Relaxed structures from a DFT study of these cases:
- the reaction O-H* + MoO2Cl2 → O-MoO2Cl* + HCl at a full inhibitor layer of acetylacetone (enol) (bound by Hacac + OH* → C5H7O2* + H2O; 3.6 per nm²), less one molecule per cell, on amorphous Al2O3 with 7.2 OH per nm²
- MoO2Cl2 adsorbed on a full inhibitor layer of acetylacetone (enol) (bound by Hacac + OH* → C5H7O2* + H2O; 3.6 per nm²), less one molecule per cell, on amorphous Al2O3 with 7.2 OH per nm²
- the reaction [C5H7O2]* + MoO2Cl2 → Cl* + [C5H7O2]MoO2Cl* at a full inhibitor layer of acetylacetone (enol) (bound by Hacac + OH* → C5H7O2* + H2O; 3.6 per nm²), less one molecule per cell, on amorphous Al2O3 with 7.2 OH per nm²
- the reaction O-H* + MoO2Cl2 → O-MoO2Cl* + HCl at a full inhibitor layer of acetylacetone (enol) (bound by Hacac + OH* → C5H7O2* + H2O; 3.6 per nm²) on amorphous Al2O3 with 7.2 OH per nm²
- the reaction [C5H7O2]* + MoO2Cl2 → Cl* + [C5H7O2]MoO2Cl* at a full inhibitor layer of acetylacetone (enol) (bound by Hacac + OH* → C5H7O2* + H2O; 3.6 per nm²) on amorphous Al2O3 with 7.2 OH per nm²
- MoO2Cl2 adsorbed on a full inhibitor layer of acetylacetone (enol) (bound by Hacac + OH* → C5H7O2* + H2O; 3.6 per nm²) on amorphous Al2O3 with 7.2 OH per nm²

They can include metastable forms and reference structures, such as a clean host or a free molecule. Learned potentials proposed many of the starting structures, and made any amorphous part.

A slab (Al36C20Cl2H38MoO67), relaxed in r2SCAN+rVV10 with the first 52 atoms held:
164
Lattice="10.3634 0 0 -0.0736 10.699 0 0 0 30" pbc="T T F"
H 0.559 4.656 6
H 9.607 0.713 6.199
H 5.632 10.403 6.731
O 0.467 5.129 6.829
O 9.748 10.666 6.761
H 9.216 6.821 7.071
O 5.081 10.394 7.52
H 5.85 3.325 7.611
H 1.074 0.032 7.696
O 8.667 6.339 7.703
O 9.895 2.857 7.856
O 7.309 9.059 7.923
O 7.394 1.112 8.008
O 5.21 2.731 8.013
O 2.407 3.369 8.13
Al 9.449 4.684 8.081
Al 1.776 5.05 8.104
O 2.843 6.349 8.106
Al 8.641 10.293 8.097
O 1.708 0.529 8.281
Al 1.059 2.227 8.485
Al 5.694 1.061 8.626
O 7.882 4.029 8.639
O 9.609 8.793 8.656
Al 8.473 2.212 8.85
Al 5.698 9.097 8.78
Al 8.071 7.672 8.858
O 3.776 9.044 9.201
Al 3.864 3.176 9.336
O 0.419 4.942 9.326
O 9.387 0.712 9.424
Al 3.141 7.388 9.432
O 4.031 1.361 9.509
O 6.329 7.542 9.528
Al 2.936 10.63 9.5
O 5.972 10.427 9.972
Al 6.879 4.149 10.114
O 0.801 2.328 10.245
O 5.134 4.168 10.174
Al 10.305 8.272 10.16
O 1.593 7.613 10.329
O 9.011 7.104 10.36
O 7.605 2.534 10.503
O 2.728 4.054 10.619
Al 0.226 0.58 10.739
O 4.096 6.629 10.674
Al 0.954 4.024 10.781
O 1.936 10.629 10.955
O 7.274 5.504 11.122
Al 5.875 6.843 11.183
O 9.971 9.604 11.252
Al 4.009 4.947 11.604
Al 8.884 5.95 11.731
Al 5.889 10.119 11.653
O 10.04 4.551 11.958
Al 8.023 1.819 12.09
Al 1.993 7.268 12.068
O 9.741 1.323 12.197
O 6.4 8.45 12.226
O 2.458 5.638 12.526
O 6.874 0.576 12.572
O 5.235 5.961 12.598
O 0.267 7.411 12.633
O 4.391 10.502 12.552
O 4.513 3.534 12.732
Al 2.537 10.394 12.688
Al 10.08 9.108 12.896
O 2.735 8.539 13.055
O 7.684 3.144 13.188
O 2.293 1.399 13.34
O 8.616 5.949 13.576
O 0.842 10.221 13.556
Al 0.327 1.193 13.725
Al 6.022 3.304 13.732
Al 3.501 2.553 13.804
Al 9.581 4.366 13.817
Al 7.103 8.481 13.922
O 8.864 8.548 14.024
Al 5.387 0.193 14.08
O 0.255 2.916 14.342
Al 2.268 5.31 14.251
Al 5.158 6.117 14.294
Al 9.985 7.016 14.423
O 5.084 1.881 14.469
O 0.564 5.503 14.538
H 1.206 3.242 14.641
O 2.614 3.705 14.758
O 3.495 6.533 14.781
O 6.5 7.12 14.844
O 6.704 9.993 14.808
O 9.259 0.968 14.882
O 5.991 4.657 14.852
Al 2.899 8.275 14.908
O 3.936 9.889 15.013
O 1.027 8.095 15.157
O 8.64 4.142 15.41
Al 7.505 5.566 15.402
H 0.614 8.857 15.612
Al 9.17 2.516 15.831
Al 8.027 10.636 15.906
H 4.018 9.991 15.982
O 9.004 6.666 16.08
O 9.572 9.791 16.549
O 7.735 1.64 16.575
O 3.228 8.274 16.721
H 3.276 2.636 16.99
H 4.895 3.375 16.98
H 2.858 5.646 17.005
H 1.077 7.142 16.994
H 4.751 1.627 17.071
O 6.735 5.608 17.109
H 1.546 10.458 17.223
H 0.805 5.425 17.273
H 4.564 5.83 17.324
C 9.426 6.495 17.32
H 7.317 1.83 17.422
Cl 0.26 2.631 17.447
C 4.286 2.56 17.388
O 7.118 9.907 17.405
C 0.508 6.435 17.584
C 3.569 6.086 17.696
C 3.449 7.579 17.786
C 9.91 9.989 17.788
C 0.991 10.075 18.078
C 7.237 5.898 18.238
H 1.39 9.087 18.322
C 8.573 6.274 18.379
O 3.839 10.452 18.388
H 0.726 6.54 18.645
C 7.622 9.911 18.582
H 3.446 5.627 18.676
C 8.988 10.072 18.814
H 1.25 0.029 18.931
C 4.313 2.627 18.864
C 3.581 8.18 19.023
H 2.23 3.039 19.085
C 3.67 9.593 19.26
O 5.468 2.434 19.405
H 5.737 4.91 19.371
C 6.366 5.797 19.44
H 9 6.284 19.371
H 5.69 6.659 19.446
C 3.17 2.925 19.606
H 6.103 8.842 19.585
C 6.696 9.747 19.729
H 5.986 10.575 19.719
H 9.344 10.198 19.826
H 3.603 7.531 19.891
Cl 8.207 2.655 20.046
H 6.938 5.79 20.365
H 7.215 9.719 20.684
C 3.542 10.011 20.712
H 3.86 0.365 20.83
C 3.193 2.985 20.987
H 2.513 9.845 21.049
H 1.076 3.315 21.149
Mo 6.257 2.636 21.321
H 4.189 9.416 21.36
O 4.273 2.869 21.685
C 1.947 3.168 21.784
O 6.466 1.231 22.23
O 6.631 3.973 22.283
H 1.791 2.283 22.407
H 2.068 4.013 22.465

A slab (Al36C20H38O65), relaxed in r2SCAN+rVV10 with the first 52 atoms held:
159
Lattice="10.3634 0 0 -0.0736 10.699 0 0 0 30" pbc="T T F"
H 0.559 4.656 6
H 9.607 0.713 6.199
H 5.632 10.403 6.731
O 0.467 5.129 6.829
O 9.748 10.666 6.761
H 9.216 6.821 7.071
O 5.081 10.394 7.52
H 5.85 3.325 7.611
H 1.074 0.032 7.696
O 8.667 6.339 7.703
O 9.895 2.857 7.856
O 7.309 9.059 7.923
O 7.394 1.112 8.008
O 5.21 2.731 8.013
O 2.407 3.369 8.13
Al 9.449 4.684 8.081
Al 1.776 5.05 8.104
O 2.843 6.349 8.106
Al 8.641 10.293 8.097
O 1.708 0.529 8.281
Al 1.059 2.227 8.485
Al 5.694 1.061 8.626
O 7.882 4.029 8.639
O 9.609 8.793 8.656
Al 8.473 2.212 8.85
Al 5.698 9.097 8.78
Al 8.071 7.672 8.858
O 3.776 9.044 9.201
Al 3.864 3.176 9.336
O 0.419 4.942 9.326
O 9.387 0.712 9.424
Al 3.141 7.388 9.432
O 4.031 1.361 9.509
O 6.329 7.542 9.528
Al 2.936 10.63 9.5
O 5.972 10.427 9.972
Al 6.879 4.149 10.114
O 0.801 2.328 10.245
O 5.134 4.168 10.174
Al 10.305 8.272 10.16
O 1.593 7.613 10.329
O 9.011 7.104 10.36
O 7.605 2.534 10.503
O 2.728 4.054 10.619
Al 0.226 0.58 10.739
O 4.096 6.629 10.674
Al 0.954 4.024 10.781
O 1.936 10.629 10.955
O 7.274 5.504 11.122
Al 5.875 6.843 11.183
O 9.971 9.604 11.252
Al 4.009 4.947 11.604
Al 8.887 5.962 11.733
Al 5.896 10.077 11.668
Al 8.046 1.702 12.029
O 10.068 4.592 11.964
Al 1.992 7.279 12.082
O 9.781 1.365 12.164
O 6.352 8.381 12.207
O 7.143 0.321 12.441
O 2.476 5.648 12.542
O 5.242 5.916 12.588
O 0.279 7.453 12.649
O 4.42 10.477 12.632
O 4.465 3.505 12.717
Al 2.521 10.38 12.69
Al 10.048 9.146 12.895
O 2.738 8.539 13.088
O 2.284 1.381 13.322
O 7.546 2.802 13.379
O 0.83 10.237 13.547
O 8.689 5.965 13.571
Al 0.342 1.227 13.703
Al 3.437 2.549 13.802
Al 5.88 3.242 13.769
Al 9.838 4.509 13.859
Al 7.087 8.507 13.878
O 8.838 8.569 14.007
O 0.382 2.985 14.142
Al 5.172 0.099 14.28
Al 2.365 5.337 14.277
Al 5.203 6.118 14.28
Al 9.999 7.1 14.441
O 4.961 1.831 14.468
H 1.258 3.245 14.594
O 0.679 5.624 14.585
O 9.239 0.992 14.779
O 2.691 3.74 14.814
O 6.04 4.638 14.819
O 3.56 6.562 14.791
O 6.552 7.108 14.796
O 6.578 9.95 14.802
Al 2.85 8.272 14.954
Al 8.317 2.472 15.051
O 0.985 8.176 15.183
O 3.758 9.917 15.169
O 8.714 4.157 15.298
Al 7.564 5.593 15.356
H 0.579 8.951 15.615
Al 7.924 0.031 15.904
O 9.053 6.66 16.052
O 7.283 1.68 16.169
H 3.785 10.035 16.159
O 9.38 9.862 16.529
O 3.107 8.166 16.744
H 4.811 3.575 16.834
H 4.522 1.85 16.983
H 1.145 7.123 17.012
H 1.396 0.188 17.078
H 0.906 5.389 17.094
O 6.785 5.676 17.072
H 2.935 5.592 17.173
C 9.503 6.428 17.282
H 4.633 5.871 17.439
H 6.827 2.215 17.491
C 4.473 2.796 17.521
C 0.588 6.347 17.519
O 6.986 10.083 17.471
C 9.769 10.238 17.716
H 3.44 2.983 17.809
C 3.638 6.094 17.829
C 3.448 7.577 17.838
H 1.324 9.34 17.898
C 0.87 10.334 17.905
O 3.742 10.471 18.011
C 7.297 5.944 18.202
C 8.667 6.195 18.337
O 6.649 2.501 18.465
H 0.809 6.345 18.584
C 7.52 10.264 18.612
C 5.379 2.735 18.701
H 1.203 0.127 18.838
H 3.572 5.671 18.831
C 8.898 10.502 18.753
C 3.621 8.312 18.989
C 3.62 9.747 19.011
H 9.102 6.154 19.324
H 5.788 6.865 19.329
C 6.441 5.99 19.411
H 5.805 5.106 19.479
H 9.366 0.083 19.719
H 6.04 0.336 19.801
H 6.063 9.274 19.773
C 6.656 10.189 19.818
H 3.715 7.786 19.931
C 4.912 2.942 19.975
H 3.851 3.141 20.067
H 3.694 0.747 20.329
H 7.043 6.077 20.312
C 3.425 10.377 20.373
H 2.395 10.205 20.701
H 7.234 10.23 20.737
H 4.07 9.912 21.12
C 5.689 2.894 21.198
O 6.901 2.713 21.255
H 4.121 3.832 22.388
C 4.888 3.061 22.48
H 4.374 2.122 22.707
H 5.56 3.294 23.303

A slab (Al36C15Cl2H32MoO66), relaxed in r2SCAN+rVV10 with the first 52 atoms held:
152
Lattice="10.3634 0 0 -0.0736 10.699 0 0 0 30" pbc="T T F"
H 0.559 4.656 6
H 9.607 0.713 6.199
H 5.632 10.403 6.731
O 0.467 5.129 6.829
O 9.748 10.666 6.761
H 9.216 6.821 7.071
O 5.081 10.394 7.52
H 5.85 3.325 7.611
H 1.074 0.032 7.696
O 8.667 6.339 7.703
O 9.895 2.857 7.856
O 7.309 9.059 7.923
O 7.394 1.112 8.008
O 5.21 2.731 8.013
O 2.407 3.369 8.13
Al 9.449 4.684 8.081
Al 1.776 5.05 8.104
O 2.843 6.349 8.106
Al 8.641 10.293 8.097
O 1.708 0.529 8.281
Al 1.059 2.227 8.485
Al 5.694 1.061 8.626
O 7.882 4.029 8.639
O 9.609 8.793 8.656
Al 8.473 2.212 8.85
Al 5.698 9.097 8.78
Al 8.071 7.672 8.858
O 3.776 9.044 9.201
Al 3.864 3.176 9.336
O 0.419 4.942 9.326
O 9.387 0.712 9.424
Al 3.141 7.388 9.432
O 4.031 1.361 9.509
O 6.329 7.542 9.528
Al 2.936 10.63 9.5
O 5.972 10.427 9.972
Al 6.879 4.149 10.114
O 0.801 2.328 10.245
O 5.134 4.168 10.174
Al 10.305 8.272 10.16
O 1.593 7.613 10.329
O 9.011 7.104 10.36
O 7.605 2.534 10.503
O 2.728 4.054 10.619
Al 0.226 0.58 10.739
O 4.096 6.629 10.674
Al 0.954 4.024 10.781
O 1.936 10.629 10.955
O 7.274 5.504 11.122
Al 5.875 6.843 11.183
O 9.971 9.604 11.252
Al 4.009 4.947 11.604
Al 5.899 10.115 11.638
Al 8.884 5.95 11.719
O 10.024 4.571 11.916
Al 8.028 1.828 12.084
Al 2.005 7.265 12.069
O 9.714 1.263 12.226
O 6.428 8.447 12.195
O 4.392 10.485 12.499
O 6.835 0.622 12.557
O 2.497 5.65 12.552
O 5.228 5.988 12.62
O 0.267 7.398 12.612
O 4.557 3.531 12.721
Al 2.548 10.397 12.687
Al 10.099 9.104 12.893
O 2.716 8.541 13.069
O 7.735 3.163 13.191
O 2.357 1.367 13.384
O 8.614 5.917 13.589
O 0.836 10.225 13.581
Al 6.058 3.292 13.739
Al 0.317 1.193 13.771
Al 3.533 2.565 13.808
Al 9.581 4.306 13.777
Al 7.127 8.455 13.878
Al 5.397 0.213 14.007
O 0.359 2.952 14.035
O 8.882 8.523 14.013
Al 2.307 5.321 14.278
Al 5.169 6.117 14.325
Al 10.014 6.987 14.379
O 5.098 1.883 14.474
H 1.207 3.24 14.483
O 0.589 5.482 14.495
O 6.721 9.978 14.697
O 2.732 3.744 14.797
O 6.047 4.657 14.848
O 6.538 7.118 14.837
O 3.515 6.559 14.875
Al 2.893 8.315 14.935
O 4.022 9.881 14.939
O 9.348 1.02 15.072
O 1 8.058 15.138
Al 7.572 5.564 15.322
O 8.742 4.139 15.444
H 0.635 8.812 15.622
Al 7.95 0.055 15.821
H 4.171 9.885 15.9
O 7.384 1.762 16.128
Al 9.072 2.548 16.12
O 9.111 6.639 16.071
O 0.537 2.465 16.598
O 3.062 8.532 16.737
H 6.691 1.969 16.757
H 0.974 5.157 16.82
O 9.134 9.833 16.837
H 3.075 2.779 16.92
H 1.292 6.879 16.983
H 2.752 1.067 17.144
O 6.818 5.7 17.07
C 9.609 6.242 17.219
H 3.231 7.72 17.217
O 6.57 10.294 17.217
C 0.707 6.056 17.387
C 2.62 2.054 17.602
C 1.158 2.341 17.698
H 0.83 8.854 17.919
O 8.735 2.749 17.996
C 9.127 9.464 18.069
C 7.401 5.811 18.179
C 8.79 5.962 18.295
H 0.935 5.894 18.438
C 6.722 9.771 18.359
H 3.108 2.07 18.574
H 4.711 9.124 18.57
C 0.105 9.175 18.668
C 7.977 9.381 18.849
C 0.512 2.449 18.939
C 9.5 2.652 19.013
H 0.487 10.113 19.089
C 5.48 9.607 19.181
H 9.253 5.805 19.259
H 5.786 6.548 19.302
H 5.994 4.803 19.419
C 6.532 5.754 19.397
H 5.092 10.596 19.442
O 3.162 6.899 19.494
H 0.039 8.447 19.476
H 1.089 2.351 19.848
H 8.058 8.992 19.855
H 5.656 9.043 20.097
O 3.358 4.301 20.194
C 8.82 2.76 20.345
H 7.091 5.891 20.321
H 8.025 2.014 20.403
H 8.347 3.741 20.425
Mo 2.961 5.826 20.765
H 9.51 2.627 21.176
Cl 0.819 5.836 21.467
Cl 4.352 6.394 22.442

A slab (Al36C15Cl2H32MoO66), relaxed in r2SCAN+rVV10 with the first 52 atoms held:
152
Lattice="10.3634 0 0 -0.0736 10.699 0 0 0 30" pbc="T T F"
H 0.559 4.656 6
H 9.607 0.713 6.199
H 5.632 10.403 6.731
O 0.467 5.129 6.829
O 9.748 10.666 6.761
H 9.216 6.821 7.071
O 5.081 10.394 7.52
H 5.85 3.325 7.611
H 1.074 0.032 7.696
O 8.667 6.339 7.703
O 9.895 2.857 7.856
O 7.309 9.059 7.923
O 7.394 1.112 8.008
O 5.21 2.731 8.013
O 2.407 3.369 8.13
Al 9.449 4.684 8.081
Al 1.776 5.05 8.104
O 2.843 6.349 8.106
Al 8.641 10.293 8.097
O 1.708 0.529 8.281
Al 1.059 2.227 8.485
Al 5.694 1.061 8.626
O 7.882 4.029 8.639
O 9.609 8.793 8.656
Al 8.473 2.212 8.85
Al 5.698 9.097 8.78
Al 8.071 7.672 8.858
O 3.776 9.044 9.201
Al 3.864 3.176 9.336
O 0.419 4.942 9.326
O 9.387 0.712 9.424
Al 3.141 7.388 9.432
O 4.031 1.361 9.509
O 6.329 7.542 9.528
Al 2.936 10.63 9.5
O 5.972 10.427 9.972
Al 6.879 4.149 10.114
O 0.801 2.328 10.245
O 5.134 4.168 10.174
Al 10.305 8.272 10.16
O 1.593 7.613 10.329
O 9.011 7.104 10.36
O 7.605 2.534 10.503
O 2.728 4.054 10.619
Al 0.226 0.58 10.739
O 4.096 6.629 10.674
Al 0.954 4.024 10.781
O 1.936 10.629 10.955
O 7.274 5.504 11.122
Al 5.875 6.843 11.183
O 9.971 9.604 11.252
Al 4.009 4.947 11.604
Al 5.901 10.113 11.638
Al 8.885 5.951 11.721
O 10.024 4.571 11.916
Al 8.027 1.829 12.083
Al 2.003 7.262 12.069
O 9.714 1.265 12.225
O 6.429 8.444 12.193
O 4.391 10.483 12.493
O 6.834 0.622 12.557
O 2.498 5.649 12.554
O 5.228 5.99 12.621
O 0.265 7.397 12.612
O 4.555 3.534 12.723
Al 2.547 10.395 12.685
Al 10.098 9.102 12.894
O 2.715 8.54 13.067
O 7.733 3.163 13.189
O 2.353 1.368 13.378
O 8.614 5.92 13.592
O 0.836 10.223 13.58
Al 6.057 3.29 13.742
Al 0.321 1.193 13.766
Al 3.528 2.567 13.805
Al 9.584 4.311 13.778
Al 7.126 8.447 13.877
Al 5.392 0.213 14
O 0.357 2.952 14.042
O 8.881 8.522 14.015
Al 2.307 5.32 14.282
Al 5.169 6.115 14.327
Al 10.012 6.986 14.386
O 5.089 1.881 14.469
H 1.206 3.241 14.49
O 0.59 5.483 14.492
O 6.711 9.97 14.689
O 2.728 3.741 14.8
O 6.538 7.116 14.844
O 6.046 4.656 14.853
O 3.515 6.561 14.877
Al 2.891 8.317 14.932
O 4.014 9.886 14.933
O 9.355 1.014 15.071
O 0.999 8.059 15.14
Al 7.571 5.564 15.335
O 8.742 4.142 15.442
H 0.632 8.815 15.618
Al 7.939 0.063 15.798
H 4.164 9.895 15.893
O 7.361 1.776 16.051
Al 9.059 2.545 16.101
O 9.122 6.627 16.087
O 0.518 2.484 16.612
H 6.657 1.984 16.666
O 3.062 8.537 16.736
H 0.984 5.094 16.843
O 9.101 9.816 16.812
H 1.309 6.819 16.946
H 3.042 2.607 16.966
H 2.657 0.898 17.135
O 6.83 5.684 17.082
C 9.627 6.2 17.224
H 3.239 7.714 17.194
O 6.553 10.35 17.205
C 0.728 6.012 17.385
C 2.552 1.878 17.616
C 1.096 2.202 17.705
H 0.758 8.73 17.892
O 8.683 2.677 17.973
C 9.075 9.402 18.027
C 7.425 5.742 18.19
C 8.815 5.887 18.298
C 6.684 9.774 18.322
H 0.975 5.879 18.437
H 4.653 9.201 18.52
H 3.028 1.838 18.596
C 0.039 9.084 18.633
C 7.919 9.311 18.796
C 0.413 2.174 18.931
C 9.409 2.435 18.994
H 0.44 10.023 19.031
C 5.439 9.638 19.143
H 9.289 5.7 19.252
O 3.26 6.97 19.307
H 6.049 4.66 19.4
C 6.569 5.621 19.413
H 5.8 6.396 19.364
H 5.092 10.633 19.435
H -0.058 8.374 19.454
H 0.957 1.957 19.84
H 7.985 8.882 19.787
H 5.603 9.043 20.043
H 7.958 1.614 20.304
C 8.69 2.426 20.31
H 7.138 5.725 20.335
H 8.136 3.359 20.424
Mo 2.741 7.343 20.855
O 1.253 6.594 21.058
Cl 2.521 9.565 21.127
H 9.366 2.294 21.153
Cl 4.22 6.5 22.327

A slab (Al36C15Cl2H32MoO66), relaxed in r2SCAN+rVV10 with the first 52 atoms held:
152
Lattice="10.3634 0 0 -0.0736 10.699 0 0 0 30" pbc="T T F"
H 0.559 4.656 6
H 9.607 0.713 6.199
H 5.632 10.403 6.731
O 0.467 5.129 6.829
O 9.748 10.666 6.761
H 9.216 6.821 7.071
O 5.081 10.394 7.52
H 5.85 3.325 7.611
H 1.074 0.032 7.696
O 8.667 6.339 7.703
O 9.895 2.857 7.856
O 7.309 9.059 7.923
O 7.394 1.112 8.008
O 5.21 2.731 8.013
O 2.407 3.369 8.13
Al 9.449 4.684 8.081
Al 1.776 5.05 8.104
O 2.843 6.349 8.106
Al 8.641 10.293 8.097
O 1.708 0.529 8.281
Al 1.059 2.227 8.485
Al 5.694 1.061 8.626
O 7.882 4.029 8.639
O 9.609 8.793 8.656
Al 8.473 2.212 8.85
Al 5.698 9.097 8.78
Al 8.071 7.672 8.858
O 3.776 9.044 9.201
Al 3.864 3.176 9.336
O 0.419 4.942 9.326
O 9.387 0.712 9.424
Al 3.141 7.388 9.432
O 4.031 1.361 9.509
O 6.329 7.542 9.528
Al 2.936 10.63 9.5
O 5.972 10.427 9.972
Al 6.879 4.149 10.114
O 0.801 2.328 10.245
O 5.134 4.168 10.174
Al 10.305 8.272 10.16
O 1.593 7.613 10.329
O 9.011 7.104 10.36
O 7.605 2.534 10.503
O 2.728 4.054 10.619
Al 0.226 0.58 10.739
O 4.096 6.629 10.674
Al 0.954 4.024 10.781
O 1.936 10.629 10.955
O 7.274 5.504 11.122
Al 5.875 6.843 11.183
O 9.971 9.604 11.252
Al 4.009 4.947 11.604
Al 5.9 10.113 11.639
Al 8.884 5.951 11.719
O 10.024 4.574 11.914
Al 8.026 1.828 12.083
Al 2.005 7.265 12.07
O 9.712 1.263 12.222
O 6.43 8.446 12.195
O 4.393 10.482 12.502
O 6.834 0.621 12.557
O 2.498 5.65 12.552
O 5.229 5.987 12.619
O 0.269 7.402 12.616
O 4.555 3.534 12.725
Al 2.548 10.398 12.686
Al 10.098 9.106 12.894
O 2.717 8.541 13.071
O 7.733 3.163 13.189
O 2.362 1.364 13.385
O 8.617 5.922 13.59
O 0.835 10.228 13.581
Al 6.058 3.293 13.741
Al 0.311 1.195 13.767
Al 3.533 2.566 13.812
Al 9.586 4.313 13.775
Al 7.129 8.454 13.879
Al 5.398 0.213 14.007
O 0.362 2.954 14.023
O 8.884 8.526 14.018
Al 2.309 5.316 14.278
Al 5.173 6.115 14.323
Al 10.017 6.99 14.384
O 5.099 1.882 14.475
H 1.207 3.237 14.481
O 0.593 5.485 14.492
O 6.721 9.977 14.697
O 2.731 3.74 14.803
O 6.538 7.12 14.839
O 6.051 4.658 14.851
O 3.519 6.553 14.872
Al 2.897 8.311 14.936
O 4.022 9.878 14.949
O 9.34 1.023 15.06
O 1.005 8.065 15.146
Al 7.576 5.568 15.33
O 8.745 4.141 15.438
H 0.631 8.818 15.624
Al 7.952 0.056 15.818
H 4.194 9.868 15.906
O 7.382 1.763 16.126
Al 9.068 2.55 16.112
O 9.12 6.636 16.076
O 0.531 2.453 16.578
O 3.092 8.472 16.749
H 6.694 1.97 16.759
H 0.973 5.123 16.819
O 9.143 9.838 16.831
H 2.658 0.926 16.915
H 3.094 2.621 17.001
H 1.314 6.844 16.977
O 6.827 5.698 17.077
H 3.362 7.633 17.127
C 9.621 6.229 17.221
O 6.576 10.297 17.215
C 0.72 6.028 17.382
C 2.574 1.822 17.539
C 1.131 2.185 17.664
H 0.827 8.813 17.907
O 8.743 2.755 17.988
C 9.133 9.453 18.058
C 7.419 5.78 18.186
C 8.806 5.941 18.298
H 0.948 5.867 18.434
C 6.732 9.768 18.353
H 3.041 1.63 18.504
H 4.701 9.196 18.546
C 0.103 9.138 18.656
C 7.985 9.371 18.84
C 0.483 2.221 18.906
C 9.49 2.535 18.998
H 0.496 10.064 19.092
C 5.494 9.605 19.18
H 9.275 5.766 19.257
H 5.709 6.31 19.316
H 6.173 4.62 19.449
C 6.566 5.639 19.409
H 0.02 8.398 19.452
H 5.153 10.59 19.513
H 1.041 2.005 19.806
H 8.066 8.976 19.843
Cl 2.891 7.374 20.145
H 5.657 8.977 20.055
H 7.93 2.005 20.341
C 8.823 2.633 20.336
H 7.109 5.855 20.328
H 8.496 3.663 20.492
Cl 3.492 3.732 20.661
O 0.648 5.223 21.02
H 9.483 2.346 21.152
Mo 2.283 5.527 21.265
O 2.482 5.792 22.908

A slab (Al36C15H32O64), relaxed in r2SCAN+rVV10 with the first 52 atoms held:
147
Lattice="10.3634 0 0 -0.0736 10.699 0 0 0 30" pbc="T T F"
H 0.559 4.656 6
H 9.607 0.713 6.199
H 5.632 10.403 6.731
O 0.467 5.129 6.829
O 9.748 10.666 6.761
H 9.216 6.821 7.071
O 5.081 10.394 7.52
H 5.85 3.325 7.611
H 1.074 0.032 7.696
O 8.667 6.339 7.703
O 9.895 2.857 7.856
O 7.309 9.059 7.923
O 7.394 1.112 8.008
O 5.21 2.731 8.013
O 2.407 3.369 8.13
Al 9.449 4.684 8.081
Al 1.776 5.05 8.104
O 2.843 6.349 8.106
Al 8.641 10.293 8.097
O 1.708 0.529 8.281
Al 1.059 2.227 8.485
Al 5.694 1.061 8.626
O 7.882 4.029 8.639
O 9.609 8.793 8.656
Al 8.473 2.212 8.85
Al 5.698 9.097 8.78
Al 8.071 7.672 8.858
O 3.776 9.044 9.201
Al 3.864 3.176 9.336
O 0.419 4.942 9.326
O 9.387 0.712 9.424
Al 3.141 7.388 9.432
O 4.031 1.361 9.509
O 6.329 7.542 9.528
Al 2.936 10.63 9.5
O 5.972 10.427 9.972
Al 6.879 4.149 10.114
O 0.801 2.328 10.245
O 5.134 4.168 10.174
Al 10.305 8.272 10.16
O 1.593 7.613 10.329
O 9.011 7.104 10.36
O 7.605 2.534 10.503
O 2.728 4.054 10.619
Al 0.226 0.58 10.739
O 4.096 6.629 10.674
Al 0.954 4.024 10.781
O 1.936 10.629 10.955
O 7.274 5.504 11.122
Al 5.875 6.843 11.183
O 9.971 9.604 11.252
Al 4.009 4.947 11.604
Al 5.901 10.115 11.639
Al 8.884 5.951 11.721
O 10.024 4.573 11.916
Al 8.028 1.83 12.084
Al 2.003 7.263 12.069
O 9.713 1.264 12.225
O 6.429 8.445 12.193
O 4.392 10.483 12.499
O 6.834 0.624 12.557
O 2.496 5.648 12.552
O 5.228 5.988 12.619
O 0.266 7.399 12.614
O 4.557 3.533 12.722
Al 2.546 10.396 12.686
Al 10.098 9.104 12.894
O 2.716 8.54 13.067
O 7.735 3.165 13.189
O 2.354 1.368 13.379
O 8.615 5.921 13.592
O 0.836 10.226 13.578
Al 6.058 3.289 13.742
Al 0.319 1.195 13.767
Al 3.53 2.567 13.804
Al 9.582 4.312 13.779
Al 7.127 8.45 13.877
Al 5.393 0.212 14.006
O 0.358 2.954 14.034
O 8.882 8.524 14.016
Al 2.305 5.319 14.279
Al 5.17 6.114 14.323
Al 10.013 6.989 14.387
O 5.089 1.881 14.47
H 1.202 3.241 14.49
O 0.589 5.485 14.497
O 6.716 9.972 14.691
O 2.732 3.743 14.798
O 6.537 7.116 14.839
O 6.047 4.655 14.851
O 3.516 6.556 14.871
Al 2.894 8.313 14.932
O 4.015 9.882 14.941
O 9.357 1.019 15.075
O 1.001 8.066 15.138
Al 7.571 5.566 15.332
O 8.739 4.143 15.443
H 0.633 8.817 15.624
Al 7.944 0.058 15.807
H 4.171 9.881 15.901
O 7.359 1.77 16.056
Al 9.055 2.547 16.108
O 9.118 6.636 16.086
O 0.512 2.515 16.613
H 6.657 1.978 16.675
O 3.079 8.495 16.741
O 9.118 9.833 16.832
H 0.991 5.169 16.86
H 3.025 2.834 16.959
H 1.287 6.897 16.977
O 6.821 5.694 17.077
H 3.317 7.661 17.149
H 2.748 1.118 17.198
C 9.615 6.241 17.235
O 6.562 10.328 17.207
C 0.718 6.078 17.409
C 2.581 2.105 17.643
C 1.109 2.345 17.72
H 0.796 8.825 17.937
O 8.673 2.677 17.976
C 9.108 9.48 18.068
C 7.406 5.779 18.189
C 8.794 5.937 18.306
C 6.706 9.808 18.352
H 0.963 5.945 18.461
H 3.058 2.135 18.622
H 4.684 9.203 18.563
C 0.083 9.199 18.672
C 7.956 9.408 18.847
C 0.432 2.36 18.949
C 9.415 2.531 19.004
H 0.483 10.154 19.034
C 5.462 9.67 19.174
H 9.258 5.769 19.268
H 5.984 4.737 19.38
C 6.538 5.678 19.405
H 5.8 6.483 19.362
H 5.095 10.668 19.431
H 0.014 8.519 19.521
H 0.988 2.223 19.865
H 8.033 9.032 19.857
H 5.626 9.106 20.092
C 8.698 2.52 20.321
H 7.102 5.757 20.332
H 8.073 1.624 20.368
H 8.03 3.381 20.378
H 9.381 2.522 21.168
